Relaxed structures from a DFT study of AlMe3 adsorbed on bare monoclinic HfO2(001)

They can include metastable forms and reference structures, such as a clean host or a free molecule. Learned potentials proposed many of the starting structures, and made any amorphous part.

A slab (AlC3H9Hf32O64), relaxed in r2SCAN+rVV10 with the first 24 atoms held:
109
Lattice="10.179 0 0 0 10.3684 0 0 0 31" pbc="T T F"
O 4.043 3.686 5
O 9.132 3.686 5
O 4.043 8.87 5
O 9.132 8.87 5
O 1.29 1.035 5.263
O 6.38 1.035 5.263
O 1.29 6.219 5.263
O 6.38 6.219 5.263
Hf 2.806 4.949 5.895
Hf 7.896 4.949 5.895
Hf 2.806 10.133 5.895
Hf 7.896 10.133 5.895
Hf 0.106 2.399 6.099
Hf 5.196 2.399 6.099
Hf 0.106 7.583 6.099
Hf 5.196 7.583 6.099
O 1.55 3.67 6.667
O 6.64 3.67 6.667
O 1.55 8.854 6.667
O 6.64 8.854 6.667
O 3.633 1.3 6.998
O 8.723 1.3 6.998
O 3.633 6.484 6.998
O 8.723 6.484 6.998
O 3.929 3.971 7.571
O 9.025 3.964 7.585
O 3.923 9.14 7.59
O 9.017 9.161 7.593
O 0.868 1.602 7.994
O 5.96 1.6 7.977
O 0.871 6.781 8.004
O 5.956 6.795 7.999
Hf 2.477 2.807 8.46
Hf 7.567 2.799 8.463
Hf 2.457 8.005 8.479
Hf 7.562 7.99 8.466
Hf 4.764 0.218 8.805
Hf 9.82 0.251 8.824
Hf 4.739 5.418 8.815
Hf 9.846 5.398 8.831
O 6.358 4.219 9.24
O 1.223 4.144 9.324
O 6.324 9.33 9.3
O 1.218 9.375 9.299
O 3.207 1.298 9.711
O 8.252 1.272 9.691
O 3.166 6.491 9.743
O 8.281 6.481 9.736
O 3.614 3.853 10.122
O 8.726 3.844 10.178
O 3.553 9.013 10.206
O 8.668 9.012 10.201
O 5.582 0.979 10.595
O 0.469 1.051 10.693
O 5.49 6.144 10.703
O 0.435 6.165 10.7
Hf 7.152 4.948 11.071
Hf 2.099 4.972 11.11
Hf 2.031 10.124 11.105
Hf 7.16 10.161 11.1
Hf 4.384 2.388 11.388
Hf 9.542 2.51 11.54
Hf 4.258 7.527 11.518
Hf 9.352 7.531 11.481
O 6.066 3.453 11.79
O 0.732 8.791 11.932
O 5.779 8.884 11.958
O 0.941 3.675 12.101
O 2.871 1.26 12.318
O 8.059 1.297 12.309
O 7.743 6.51 12.335
O 2.758 6.394 12.417
O 3.45 3.813 12.742
O 8.306 3.983 12.833
O 3.078 9.071 12.885
O 8.177 9.143 12.884
O 5.314 1.492 13.196
O 10.149 6.708 13.405
O 5.066 6.805 13.378
O 0.199 1.719 13.457
Hf 6.845 2.707 13.706
Hf 1.989 2.656 13.783
Hf 1.477 8.009 13.807
Hf 6.542 8.105 13.797
Hf 4.088 0.154 13.948
Hf 9.12 0.274 13.986
Hf 4.045 5.244 14.14
Hf 8.659 5.628 14.117
O 5.709 4.163 14.429
O 0.364 9.373 14.68
O 5.456 9.384 14.798
O 2.901 1.317 14.948
O 7.805 1.368 14.91
O 2.237 4.255 14.987
O 7.568 6.935 15.018
O 2.489 6.871 15.081
H 9.765 3.42 15.74
C 9.004 4.202 15.813
H 5.279 5.955 16.135
H 8.105 3.71 16.206
Al 2.36 5.543 16.26
H 9.314 4.87 16.63
C 4.396 5.481 16.588
H 4.759 4.553 17.032
H 4.186 6.179 17.414
H 0.445 6.308 17.782
C 1.295 5.627 17.877
H 0.9 4.656 18.182
H 1.906 6.004 18.703

A slab (AlC3H9Hf32O64), relaxed in r2SCAN+rVV10 with the first 24 atoms held:
109
Lattice="10.179 0 0 0 10.3684 0 0 0 31" pbc="T T F"
O 4.043 3.686 5
O 9.132 3.686 5
O 4.043 8.87 5
O 9.132 8.87 5
O 1.29 1.035 5.263
O 6.38 1.035 5.263
O 1.29 6.219 5.263
O 6.38 6.219 5.263
Hf 2.806 4.949 5.895
Hf 7.896 4.949 5.895
Hf 2.806 10.133 5.895
Hf 7.896 10.133 5.895
Hf 0.106 2.399 6.099
Hf 5.196 2.399 6.099
Hf 0.106 7.583 6.099
Hf 5.196 7.583 6.099
O 1.55 3.67 6.667
O 6.64 3.67 6.667
O 1.55 8.854 6.667
O 6.64 8.854 6.667
O 3.633 1.3 6.998
O 8.723 1.3 6.998
O 3.633 6.484 6.998
O 8.723 6.484 6.998
O 3.934 3.969 7.561
O 9.019 3.966 7.584
O 3.925 9.144 7.588
O 9.015 9.16 7.599
O 0.869 1.598 7.998
O 5.963 1.594 7.974
O 0.869 6.783 8.001
O 5.965 6.784 7.992
Hf 2.486 2.798 8.453
Hf 7.564 2.798 8.463
Hf 2.461 8.002 8.473
Hf 7.558 7.994 8.473
Hf 4.762 0.221 8.811
Hf 9.826 0.244 8.832
Hf 4.743 5.412 8.811
Hf 9.838 5.406 8.826
O 1.221 4.146 9.298
O 6.336 4.184 9.272
O 6.325 9.337 9.303
O 1.219 9.367 9.304
O 3.203 1.288 9.71
O 8.266 1.284 9.703
O 3.174 6.487 9.73
O 8.272 6.486 9.749
O 3.617 3.841 10.103
O 8.709 3.846 10.174
O 3.559 9.018 10.192
O 8.674 9.012 10.212
O 5.597 1.007 10.603
O 0.459 1.028 10.713
O 0.429 6.161 10.687
O 5.515 6.173 10.68
Hf 2.076 4.937 11.079
Hf 7.155 4.951 11.084
Hf 2.04 10.124 11.103
Hf 7.166 10.164 11.11
Hf 4.41 2.405 11.412
Hf 9.489 2.485 11.527
Hf 4.264 7.532 11.49
Hf 9.364 7.524 11.495
O 6.019 3.545 11.897
O 0.751 8.767 11.94
O 5.766 8.902 11.95
O 0.894 3.649 12.054
O 2.876 1.27 12.308
O 8.033 1.285 12.318
O 2.747 6.393 12.372
O 7.777 6.484 12.389
O 3.354 3.844 12.666
O 8.287 4.002 12.827
O 3.075 9.084 12.882
O 8.16 9.126 12.88
O 5.29 1.571 13.253
O 5.053 6.798 13.333
O -0.001 6.686 13.398
O 0.139 1.741 13.483
Hf 1.937 2.632 13.746
Hf 1.478 8.011 13.807
Hf 6.493 8.117 13.791
Hf 4.078 0.193 13.949
Hf 6.8 2.862 13.856
Hf 9.061 0.275 13.986
Hf 3.86 5.299 14.017
Hf 8.636 5.634 14.146
O 5.432 4.189 14.532
O 0.348 9.359 14.661
O 5.412 9.383 14.799
O 2.841 1.313 14.936
O 7.714 1.305 14.899
O 2.105 4.274 14.904
O 2.628 6.798 15.021
O 7.538 6.957 14.996
C 8.178 4.019 15.744
H 9.163 3.596 15.99
H 7.484 3.259 16.12
Al 1.871 5.586 16.162
H 9.454 6.707 16.169
H 7.989 4.846 16.442
C 0.11 6.264 16.726
H 4.132 4.947 17.232
H 0.48 7.149 17.269
H 9.841 5.619 17.485
C 3.124 5.177 17.604
H 2.818 4.298 18.181
H 3.238 6.004 18.31

A slab (AlC3H9Hf32O64), relaxed in r2SCAN+rVV10 with the first 24 atoms held:
109
Lattice="10.179 0 0 0 10.3684 0 0 0 31" pbc="T T F"
O 4.043 3.686 5
O 9.132 3.686 5
O 4.043 8.87 5
O 9.132 8.87 5
O 1.29 1.035 5.263
O 6.38 1.035 5.263
O 1.29 6.219 5.263
O 6.38 6.219 5.263
Hf 2.806 4.949 5.895
Hf 7.896 4.949 5.895
Hf 2.806 10.133 5.895
Hf 7.896 10.133 5.895
Hf 0.106 2.399 6.099
Hf 5.196 2.399 6.099
Hf 0.106 7.583 6.099
Hf 5.196 7.583 6.099
O 1.55 3.67 6.667
O 6.64 3.67 6.667
O 1.55 8.854 6.667
O 6.64 8.854 6.667
O 3.633 1.3 6.998
O 8.723 1.3 6.998
O 3.633 6.484 6.998
O 8.723 6.484 6.998
O 3.929 3.971 7.571
O 9.025 3.963 7.586
O 3.922 9.14 7.59
O 9.017 9.161 7.593
O 0.869 1.601 7.993
O 5.961 1.6 7.976
O 0.872 6.78 8.004
O 5.956 6.794 7.999
Hf 2.477 2.807 8.46
Hf 7.567 2.798 8.464
Hf 2.457 8.005 8.48
Hf 7.562 7.99 8.466
Hf 4.765 0.218 8.805
Hf 9.82 0.251 8.824
Hf 4.74 5.418 8.815
Hf 9.847 5.398 8.831
O 6.358 4.219 9.241
O 1.222 4.142 9.326
O 6.324 9.329 9.3
O 1.217 9.375 9.3
O 3.208 1.299 9.711
O 8.252 1.271 9.69
O 3.166 6.491 9.744
O 8.282 6.481 9.735
O 3.614 3.853 10.122
O 8.726 3.844 10.182
O 3.553 9.013 10.206
O 8.668 9.012 10.201
O 5.583 0.979 10.594
O 0.47 1.052 10.692
O 5.489 6.143 10.703
O 0.435 6.165 10.7
Hf 7.152 4.948 11.072
Hf 2.099 4.971 11.111
Hf 2.03 10.123 11.105
Hf 7.16 10.16 11.1
Hf 4.384 2.386 11.386
Hf 9.545 2.51 11.542
Hf 4.258 7.526 11.519
Hf 9.352 7.53 11.481
O 6.067 3.451 11.79
O 0.731 8.792 11.933
O 5.779 8.884 11.958
O 0.942 3.676 12.104
O 2.871 1.258 12.317
O 8.061 1.296 12.308
O 7.742 6.511 12.333
O 2.759 6.392 12.419
O 3.453 3.81 12.742
O 8.308 3.981 12.841
O 3.077 9.068 12.886
O 8.178 9.143 12.884
O 5.314 1.488 13.194
O 10.147 6.708 13.403
O 5.067 6.804 13.377
O 0.201 1.716 13.457
Hf 6.844 2.7 13.703
Hf 1.993 2.654 13.784
Hf 1.477 8.007 13.809
Hf 6.544 8.103 13.796
Hf 4.089 0.15 13.947
Hf 9.122 0.272 13.986
Hf 4.051 5.24 14.141
Hf 8.664 5.626 14.121
O 5.713 4.159 14.429
O 0.364 9.371 14.681
O 5.458 9.381 14.797
O 2.903 1.312 14.947
O 7.805 1.365 14.91
O 2.252 4.249 14.992
O 7.57 6.933 15.018
O 2.481 6.867 15.087
H 9.806 3.438 15.743
C 9.031 4.209 15.82
H 5.288 5.979 16.122
H 8.134 3.688 16.18
Al 2.372 5.537 16.265
C 4.411 5.5 16.581
H 9.312 4.854 16.663
H 4.785 4.579 17.032
H 4.194 6.203 17.399
H 0.467 6.263 17.819
C 1.326 5.592 17.895
H 0.946 4.612 18.191
H 1.942 5.964 18.718

A slab (AlC3H9Hf32O64), relaxed in r2SCAN+rVV10 with the first 24 atoms held:
109
Lattice="10.179 0 0 0 10.3684 0 0 0 31" pbc="T T F"
O 4.043 3.686 5
O 9.132 3.686 5
O 4.043 8.87 5
O 9.132 8.87 5
O 1.29 1.035 5.263
O 6.38 1.035 5.263
O 1.29 6.219 5.263
O 6.38 6.219 5.263
Hf 2.806 4.949 5.895
Hf 7.896 4.949 5.895
Hf 2.806 10.133 5.895
Hf 7.896 10.133 5.895
Hf 0.106 2.399 6.099
Hf 5.196 2.399 6.099
Hf 0.106 7.583 6.099
Hf 5.196 7.583 6.099
O 1.55 3.67 6.667
O 6.64 3.67 6.667
O 1.55 8.854 6.667
O 6.64 8.854 6.667
O 3.633 1.3 6.998
O 8.723 1.3 6.998
O 3.633 6.484 6.998
O 8.723 6.484 6.998
O 3.925 3.969 7.599
O 9.018 3.967 7.589
O 3.926 9.149 7.591
O 9.014 9.152 7.591
O 0.872 1.606 7.983
O 5.962 1.603 7.99
O 0.871 6.79 7.991
O 5.956 6.792 7.996
Hf 2.459 2.821 8.474
Hf 7.555 2.818 8.469
Hf 2.465 8 8.476
Hf 7.551 8.003 8.468
Hf 4.746 0.234 8.812
Hf 9.831 0.243 8.813
Hf 4.744 5.422 8.827
Hf 9.835 5.421 8.817
O 1.237 4.194 9.284
O 6.334 4.198 9.274
O 1.233 9.371 9.279
O 6.32 9.363 9.29
O 3.195 1.315 9.721
O 8.287 1.327 9.724
O 3.184 6.495 9.741
O 8.279 6.509 9.731
O 3.592 3.864 10.217
O 8.694 3.872 10.197
O 3.583 9.024 10.208
O 8.666 9.047 10.203
O 0.471 1.019 10.63
O 5.54 0.985 10.65
O 0.45 6.191 10.657
O 5.531 6.168 10.681
Hf 2.053 4.977 11.12
Hf 7.141 4.951 11.111
Hf 7.117 10.121 11.122
Hf 2.058 10.153 11.094
Hf 4.332 2.375 11.462
Hf 9.434 2.388 11.454
Hf 4.292 7.529 11.51
Hf 9.379 7.552 11.458
O 5.974 3.528 11.888
O 0.882 3.565 11.927
O 0.785 8.806 11.917
O 5.891 8.756 11.951
O 2.849 1.249 12.336
O 7.943 1.24 12.334
O 2.8 6.416 12.387
O 7.921 6.41 12.357
O 8.305 3.898 12.913
O 3.134 9.107 12.89
O 8.223 9.079 12.919
O 3.224 3.884 12.975
O 0.143 1.531 13.259
O 5.232 1.53 13.275
O 0.104 6.738 13.28
O 5.172 6.713 13.346
Hf 6.76 2.745 13.767
Hf 1.615 2.779 13.817
Hf 6.649 7.967 13.841
Hf 1.53 8.059 13.76
Hf 3.987 0.233 14.032
Hf 9.062 0.244 14.016
Hf 9.059 5.444 14.075
Hf 4.022 5.317 14.177
O 0.432 4.154 14.622
O 5.67 4.185 14.567
O 0.39 9.377 14.668
O 5.484 9.352 14.68
O 2.732 1.46 14.937
O 7.855 1.491 14.942
O 7.798 6.707 14.944
O 2.764 6.923 14.944
H 3.391 3.485 15.856
H 10.152 6.854 16.215
C 3.44 4.459 16.37
Al 2.493 6.359 16.628
H 4.402 4.443 16.886
H 0.167 5.235 16.914
C 0.545 6.261 16.949
H 2.676 4.293 17.149
H 4.695 7.32 17.574
H 0.245 6.682 17.913
C 3.656 7.26 17.915
H 3.325 8.288 18.095
H 3.671 6.766 18.892

A slab (AlC3H9Hf32O64), relaxed in r2SCAN+rVV10 with the first 24 atoms held:
109
Lattice="10.179 0 0 0 10.3684 0 0 0 31" pbc="T T F"
O 4.043 3.686 5
O 9.132 3.686 5
O 4.043 8.87 5
O 9.132 8.87 5
O 1.29 1.035 5.263
O 6.38 1.035 5.263
O 1.29 6.219 5.263
O 6.38 6.219 5.263
Hf 2.806 4.949 5.895
Hf 7.896 4.949 5.895
Hf 2.806 10.133 5.895
Hf 7.896 10.133 5.895
Hf 0.106 2.399 6.099
Hf 5.196 2.399 6.099
Hf 0.106 7.583 6.099
Hf 5.196 7.583 6.099
O 1.55 3.67 6.667
O 6.64 3.67 6.667
O 1.55 8.854 6.667
O 6.64 8.854 6.667
O 3.633 1.3 6.998
O 8.723 1.3 6.998
O 3.633 6.484 6.998
O 8.723 6.484 6.998
O 3.925 3.966 7.593
O 9.014 3.97 7.593
O 3.917 9.147 7.615
O 9.015 9.149 7.587
O 0.872 1.605 7.984
O 5.961 1.6 7.993
O 0.875 6.789 7.98
O 5.97 6.776 7.982
Hf 2.461 2.819 8.474
Hf 7.547 2.823 8.47
Hf 2.447 8.01 8.492
Hf 7.562 7.988 8.466
Hf 4.752 0.233 8.823
Hf 9.82 0.247 8.809
Hf 4.74 5.425 8.811
Hf 9.837 5.428 8.816
O 1.23 4.182 9.299
O 6.307 4.173 9.303
O 6.319 9.344 9.292
O 1.225 9.383 9.302
O 3.196 1.307 9.709
O 8.263 1.327 9.722
O 3.208 6.508 9.72
O 8.299 6.507 9.717
O 3.579 3.843 10.212
O 8.657 3.868 10.201
O 8.702 9.057 10.194
O 3.58 9.061 10.27
O 0.432 1.035 10.629
O 0.505 6.239 10.619
O 5.559 6.193 10.648
O 5.524 0.972 10.681
Hf 7.117 4.934 11.121
Hf 2.054 4.969 11.117
Hf 7.128 10.109 11.11
Hf 2.044 10.226 11.114
Hf 4.284 2.343 11.496
Hf 9.366 2.377 11.468
Hf 4.362 7.57 11.478
Hf 9.483 7.6 11.462
O 5.881 3.571 11.97
O 0.723 3.687 11.952
O 5.969 8.73 11.965
O 0.918 8.813 11.99
O 7.902 1.198 12.342
O 2.667 1.404 12.27
O 7.996 6.415 12.306
O 2.885 6.453 12.338
O 3.128 3.938 12.886
O 8.209 3.866 12.918
O 8.333 9.029 12.883
O 3.273 9.161 13.16
O 0.08 1.536 13.261
O 0.204 6.743 13.262
O 5.267 6.689 13.294
O 5.145 1.474 13.361
Hf 1.603 2.759 13.736
Hf 6.598 2.8 13.849
Hf 6.895 7.767 13.763
Hf 1.604 8.066 13.889
Hf 9.006 0.256 14.033
Hf 9.219 5.323 13.969
Hf 3.942 5.443 14.026
Hf 4.321 10.358 14.415
O 0.481 4.119 14.685
O 5.419 4.16 14.688
O 5.904 9.22 14.723
O 0.318 9.365 14.701
O 7.808 1.552 14.931
O 7.961 6.501 14.924
O 2.703 6.67 14.94
O 2.692 1.6 14.968
H 3.588 8.544 15.922
H 5.932 0.951 16.093
H 2.041 9.196 16.418
C 3.114 9.419 16.392
Al 3.113 1.117 16.625
H 5.277 2.474 16.634
C 5.098 1.394 16.653
H 3.474 9.297 17.425
H 5.316 1.049 17.674
H 0.968 1.407 17.968
C 2.013 1.696 18.113
H 2.026 2.784 18.224
H 2.334 1.274 19.068

A slab (AlC3H9Hf32O64), relaxed in r2SCAN+rVV10 with the first 24 atoms held:
109
Lattice="10.179 0 0 0 10.3684 0 0 0 31" pbc="T T F"
O 4.043 3.686 5
O 9.132 3.686 5
O 4.043 8.87 5
O 9.132 8.87 5
O 1.29 1.035 5.263
O 6.38 1.035 5.263
O 1.29 6.219 5.263
O 6.38 6.219 5.263
Hf 2.806 4.949 5.895
Hf 7.896 4.949 5.895
Hf 2.806 10.133 5.895
Hf 7.896 10.133 5.895
Hf 0.106 2.399 6.099
Hf 5.196 2.399 6.099
Hf 0.106 7.583 6.099
Hf 5.196 7.583 6.099
O 1.55 3.67 6.667
O 6.64 3.67 6.667
O 1.55 8.854 6.667
O 6.64 8.854 6.667
O 3.633 1.3 6.998
O 8.723 1.3 6.998
O 3.633 6.484 6.998
O 8.723 6.484 6.998
O 3.925 3.968 7.599
O 9.018 3.967 7.589
O 3.926 9.149 7.592
O 9.014 9.152 7.591
O 0.872 1.605 7.983
O 5.962 1.603 7.99
O 0.872 6.789 7.991
O 5.956 6.792 7.996
Hf 2.459 2.82 8.474
Hf 7.555 2.818 8.469
Hf 2.465 8 8.476
Hf 7.551 8.002 8.468
Hf 4.746 0.233 8.812
Hf 9.831 0.243 8.813
Hf 4.744 5.422 8.827
Hf 9.835 5.421 8.817
O 1.237 4.193 9.284
O 6.334 4.198 9.274
O 1.233 9.371 9.279
O 6.32 9.363 9.29
O 3.195 1.315 9.721
O 8.287 1.327 9.725
O 3.184 6.495 9.741
O 8.28 6.509 9.731
O 3.592 3.863 10.217
O 8.694 3.872 10.197
O 3.583 9.024 10.208
O 8.666 9.047 10.203
O 0.471 1.019 10.63
O 5.54 0.985 10.65
O 0.451 6.191 10.657
O 5.532 6.168 10.681
Hf 2.053 4.976 11.12
Hf 7.141 4.951 11.111
Hf 7.117 10.12 11.122
Hf 2.058 10.152 11.094
Hf 4.332 2.374 11.462
Hf 9.434 2.388 11.454
Hf 4.293 7.529 11.51
Hf 9.379 7.551 11.458
O 5.974 3.528 11.888
O 0.882 3.564 11.928
O 0.786 8.806 11.917
O 5.892 8.755 11.951
O 2.849 1.248 12.336
O 7.943 1.239 12.334
O 2.801 6.414 12.388
O 7.921 6.41 12.357
O 8.305 3.898 12.912
O 3.134 9.105 12.891
O 8.223 9.078 12.92
O 3.224 3.883 12.975
O 0.143 1.53 13.259
O 5.232 1.53 13.275
O 0.105 6.738 13.28
O 5.172 6.713 13.346
Hf 6.76 2.745 13.767
Hf 1.615 2.778 13.818
Hf 6.65 7.965 13.841
Hf 1.53 8.059 13.761
Hf 3.987 0.231 14.031
Hf 9.061 0.244 14.016
Hf 9.06 5.443 14.075
Hf 4.021 5.316 14.176
O 0.432 4.152 14.623
O 5.669 4.185 14.568
O 0.389 9.377 14.669
O 5.485 9.351 14.68
O 2.732 1.457 14.937
O 7.855 1.492 14.942
O 7.798 6.706 14.944
O 2.763 6.922 14.945
H 3.389 3.481 15.85
H 10.142 6.835 16.208
C 3.434 4.454 16.366
Al 2.489 6.353 16.627
H 4.395 4.438 16.886
H 0.164 5.229 16.93
C 0.541 6.255 16.948
H 2.668 4.284 17.142
H 4.69 7.308 17.579
H 0.242 6.69 17.907
C 3.651 7.247 17.919
H 3.32 8.274 18.105
H 3.666 6.748 18.893

A slab (AlC3H9Hf32O64), relaxed in r2SCAN+rVV10 with the first 24 atoms held:
109
Lattice="10.179 0 0 0 10.3684 0 0 0 31" pbc="T T F"
O 4.043 3.686 5
O 9.132 3.686 5
O 4.043 8.87 5
O 9.132 8.87 5
O 1.29 1.035 5.263
O 6.38 1.035 5.263
O 1.29 6.219 5.263
O 6.38 6.219 5.263
Hf 2.806 4.949 5.895
Hf 7.896 4.949 5.895
Hf 2.806 10.133 5.895
Hf 7.896 10.133 5.895
Hf 0.106 2.399 6.099
Hf 5.196 2.399 6.099
Hf 0.106 7.583 6.099
Hf 5.196 7.583 6.099
O 1.55 3.67 6.667
O 6.64 3.67 6.667
O 1.55 8.854 6.667
O 6.64 8.854 6.667
O 3.633 1.3 6.998
O 8.723 1.3 6.998
O 3.633 6.484 6.998
O 8.723 6.484 6.998
O 3.926 3.966 7.591
O 9.013 3.964 7.597
O 3.927 9.152 7.589
O 9.012 9.151 7.601
O 0.871 1.602 7.992
O 5.963 1.603 7.987
O 0.875 6.783 7.985
O 5.965 6.786 7.979
Hf 2.463 2.817 8.469
Hf 7.55 2.818 8.48
Hf 2.465 8.001 8.467
Hf 7.546 8.004 8.476
Hf 4.742 0.241 8.817
Hf 9.831 0.24 8.823
Hf 4.748 5.424 8.813
Hf 9.834 5.422 8.812
O 1.226 4.176 9.291
O 6.323 4.183 9.293
O 1.228 9.364 9.287
O 6.32 9.372 9.292
O 3.194 1.327 9.726
O 8.28 1.318 9.738
O 3.202 6.509 9.72
O 8.289 6.503 9.722
O 3.58 3.867 10.201
O 8.674 3.85 10.222
O 8.674 9.05 10.225
O 3.592 9.056 10.191
O 5.552 1.021 10.648
O 0.459 6.183 10.644
O 5.569 6.213 10.622
O 0.448 0.994 10.668
Hf 2.03 4.936 11.114
Hf 7.147 4.975 11.119
Hf 2.037 10.123 11.115
Hf 7.136 10.153 11.123
Hf 4.341 7.571 11.444
Hf 4.308 2.377 11.462
Hf 9.399 2.357 11.495
Hf 9.421 7.559 11.466
O 0.819 3.561 11.946
O 5.871 3.644 11.94
O 0.85 8.739 11.938
O 5.933 8.777 11.937
O 2.838 1.218 12.343
O 2.837 6.431 12.325
O 7.939 6.454 12.346
O 7.902 1.247 12.375
O 3.145 3.887 12.914
O 8.23 3.946 12.924
O 3.195 9.058 12.89
O 8.258 9.111 12.991
O 5.243 6.708 13.233
O 0.108 1.499 13.337
O 5.2 1.556 13.277
O 0.146 6.689 13.262
Hf 1.572 2.773 13.838
Hf 6.647 2.853 13.807
Hf 1.712 7.845 13.753
Hf 6.683 7.984 13.832
Hf 3.953 0.253 14.03
Hf 4.034 5.386 14.009
Hf 9.069 5.437 14.082
Hf 8.959 0.283 14.158
O 5.455 9.349 14.648
O 0.398 4.139 14.665
O 5.491 4.184 14.716
O 0.628 9.318 14.664
O 2.736 1.517 14.945
O 7.809 1.701 14.925
O 2.83 6.646 14.928
O 7.759 6.66 14.934
H 7.356 9.69 15.821
H 0.502 6.322 15.913
C 8.336 9.683 16.328
Al 0.132 8.974 16.375
C 0.181 7.014 16.707
H 8.273 0.179 16.993
H 8.224 8.786 16.957
H 9.383 6.669 17.059
H 0.993 0.813 17.403
H 0.904 6.797 17.501
C 1.034 10.121 17.673
H 2.096 9.866 17.764
H 0.607 10.028 18.677
